Relaxed structures: P4/nmm PbClF(001) on P-42m AgIn5Se8(001)

4 cells of PbClF(001) on 2 of AgIn5Se8(001), with [110] along [010]; the film is strained by +0.5% and +0.5% in the plane and −0.5% along its normal. The learned potential PET-MAD placed the film on the substrate, for up to three pairs of terminations. DFT then relaxed up to 6 Å on each side of the interface, with the rest of the substrate held and the rest of the film rigid, and the same atoms of each slab alone.

The interface (4 Ag, 24 Cl, 24 F, 20 In, 24 Pb and 32 Se atoms), relaxed in r2SCAN+rVV10:
128
Lattice="0 5.8092 0 -11.6184 0 0 0 0 56" pbc="T T F"
Ag -0.003 0.003 6.592
Se -7.252 1.457 6.73
Se -4.375 4.37 6.725
Se -1.731 1.735 6.789
Se -9.887 4.085 6.788
In -5.807 2.91 8.231
In -8.605 0.021 8.287
In -11.617 2.909 8.334
In -3.013 5.795 8.284
Se -10.284 1.287 9.963
Se -4.516 1.35 9.984
Se -7.105 4.465 9.986
Se -1.339 4.527 9.962
In -8.714 2.905 11.296
In -2.905 2.905 11.296
Se -7.115 1.306 12.603
Se -1.306 1.306 12.603
Se -10.313 4.504 12.603
Se -4.504 4.504 12.603
In -8.714 0 14.284
In -2.905 0 14.284
In -5.809 2.905 14.284
In 0 2.905 14.284
Se -10.017 1.601 15.799
Se -4.208 1.601 15.799
Se -7.41 4.208 15.799
Se -1.601 4.208 15.799
Ag -5.809 0 17.162
Ag 0 0 17.162
Se -7.41 1.601 18.526
Se -1.601 1.601 18.526
Se -10.017 4.208 18.526
Se -4.208 4.208 18.526
In -8.714 0 20.041
In -2.905 0 20.041
In -5.809 2.905 20.041
In 0 2.905 20.041
Se -10.313 1.306 21.722
Se -4.504 1.306 21.722
Se -7.115 4.504 21.722
Se -1.306 4.504 21.722
In -8.714 2.905 23.029
In -2.905 2.905 23.029
Se -7.137 1.278 24.35
Se -1.293 1.342 24.341
Se -10.327 4.465 24.341
Se -4.484 4.53 24.35
In -8.789 0.009 26.026
In -5.811 2.904 25.972
In -2.833 5.798 26.026
In -0.001 2.903 26.09
Se -4.069 1.749 27.483
Se -7.55 4.061 27.483
Se -10.186 1.427 27.569
Se -1.429 4.385 27.567
Ag -5.81 0.001 27.918
Cl -7.244 1.412 29.98
Cl -1.446 1.464 30.004
Cl -10.181 4.346 30.003
Cl -4.381 4.398 29.982
Pb -10.202 1.447 30.963
Pb -1.427 4.364 30.962
Pb -4.332 1.463 31.074
Pb -7.295 4.347 31.076
F -5.812 0.002 32.504
F -2.915 0.013 32.494
F -0.005 0 32.485
F -8.715 2.892 32.493
F -5.811 2.904 32.504
F -2.913 2.918 32.492
F -0.005 2.905 32.483
F -8.712 5.798 32.496
Pb -1.444 1.458 33.941
Pb -10.183 4.352 33.941
Pb -7.277 1.447 33.968
Pb -4.35 4.364 33.968
Cl -10.17 1.453 34.998
Cl -4.361 1.453 34.998
Cl -7.266 4.357 34.998
Cl -1.456 4.357 34.998
Cl -7.266 1.453 37.129
Cl -1.456 1.453 37.129
Cl -10.17 4.357 37.129
Cl -4.361 4.357 37.129
Pb -10.17 1.453 38.169
Pb -4.361 1.453 38.169
Pb -7.266 4.357 38.169
Pb -1.456 4.357 38.169
F -8.718 0.001 39.644
F -5.813 0.001 39.644
F -2.909 0.001 39.644
F -0.004 0.001 39.644
F -8.718 2.905 39.644
F -5.813 2.905 39.644
F -2.909 2.905 39.644
F -0.004 2.905 39.644
Pb -7.266 1.453 41.118
Pb -1.456 1.453 41.118
Pb -10.17 4.357 41.118
Pb -4.361 4.357 41.118
Cl -10.17 1.453 42.158
Cl -4.361 1.453 42.158
Cl -7.266 4.357 42.158
Cl -1.456 4.357 42.158
Cl -7.266 1.453 44.289
Cl -1.456 1.453 44.289
Cl -10.17 4.357 44.289
Cl -4.361 4.357 44.289
Pb -10.172 1.457 45.348
Pb -4.362 1.457 45.348
Pb -7.267 4.361 45.348
Pb -1.458 4.361 45.348
F -8.715 0.006 46.825
F -5.81 0.005 46.817
F -2.905 0.006 46.825
F -0.001 0.005 46.817
F -8.715 2.909 46.817
F -5.81 2.91 46.825
F -2.906 2.909 46.817
F -0.001 2.91 46.825
Pb -7.273 1.453 48.304
Pb -1.464 1.453 48.304
Pb -10.177 4.358 48.304
Pb -4.368 4.358 48.304
Cl -10.165 1.448 49.379
Cl -4.356 1.448 49.379
Cl -7.26 4.352 49.379
Cl -1.451 4.352 49.379

The strained slab of P4/nmm PbClF(001) alone (24 Cl, 24 F and 24 Pb atoms), relaxed in r2SCAN+rVV10:
72
Lattice="0 5.8092 0 -11.6184 0 0 0 0 33.6" pbc="T T F"
Cl -7.269 1.453 7.113
Cl -1.45 1.454 7.103
Cl -10.164 4.356 7.11
Cl -4.356 4.364 7.106
Pb -10.176 1.455 8.178
Pb -4.371 1.463 8.17
Pb -7.272 4.362 8.177
Pb -1.459 4.362 8.169
F -8.716 0.004 9.644
F -5.817 0.005 9.639
F -2.905 0.003 9.633
F -0.004 0 9.644
F -8.719 2.904 9.643
F -5.814 2.91 9.642
F -2.907 2.91 9.64
F -0.004 2.905 9.641
Pb -7.267 1.456 11.109
Pb -1.459 1.454 11.11
Pb -10.17 4.357 11.109
Pb -4.364 4.362 11.107
Cl -10.172 1.452 12.156
Cl -4.363 1.452 12.156
Cl -7.268 4.356 12.156
Cl -1.459 4.356 12.156
Cl -7.268 1.452 14.287
Cl -1.459 1.452 14.287
Cl -10.172 4.356 14.287
Cl -4.363 4.356 14.287
Pb -10.172 1.452 15.327
Pb -4.363 1.452 15.327
Pb -7.268 4.356 15.327
Pb -1.459 4.356 15.327
F -8.72 2.904 16.801
F -5.816 2.904 16.801
F -2.911 2.904 16.801
F -0.006 2.904 16.801
F -8.72 5.808 16.801
F -5.816 5.808 16.801
F -2.911 5.808 16.801
F -0.006 5.808 16.801
Pb -7.268 1.452 18.276
Pb -1.459 1.452 18.276
Pb -10.172 4.356 18.276
Pb -4.363 4.356 18.276
Cl -10.172 1.452 19.316
Cl -4.363 1.452 19.316
Cl -7.268 4.356 19.316
Cl -1.459 4.356 19.316
Cl -7.268 1.452 21.447
Cl -1.459 1.452 21.447
Cl -10.172 4.356 21.447
Cl -4.363 4.356 21.447
Pb -10.174 1.456 22.506
Pb -4.365 1.456 22.506
Pb -7.269 4.36 22.506
Pb -1.46 4.36 22.506
F -8.717 0.004 23.983
F -5.813 0.004 23.974
F -2.908 0.004 23.983
F -0.003 0.004 23.974
F -8.717 2.908 23.974
F -5.812 2.909 23.983
F -2.908 2.908 23.974
F -0.003 2.909 23.983
Pb -7.275 1.452 25.462
Pb -1.466 1.452 25.462
Pb -10.18 4.357 25.462
Pb -4.37 4.357 25.462
Cl -10.167 1.446 26.537
Cl -4.358 1.446 26.537
Cl -7.262 4.351 26.537
Cl -1.453 4.351 26.537
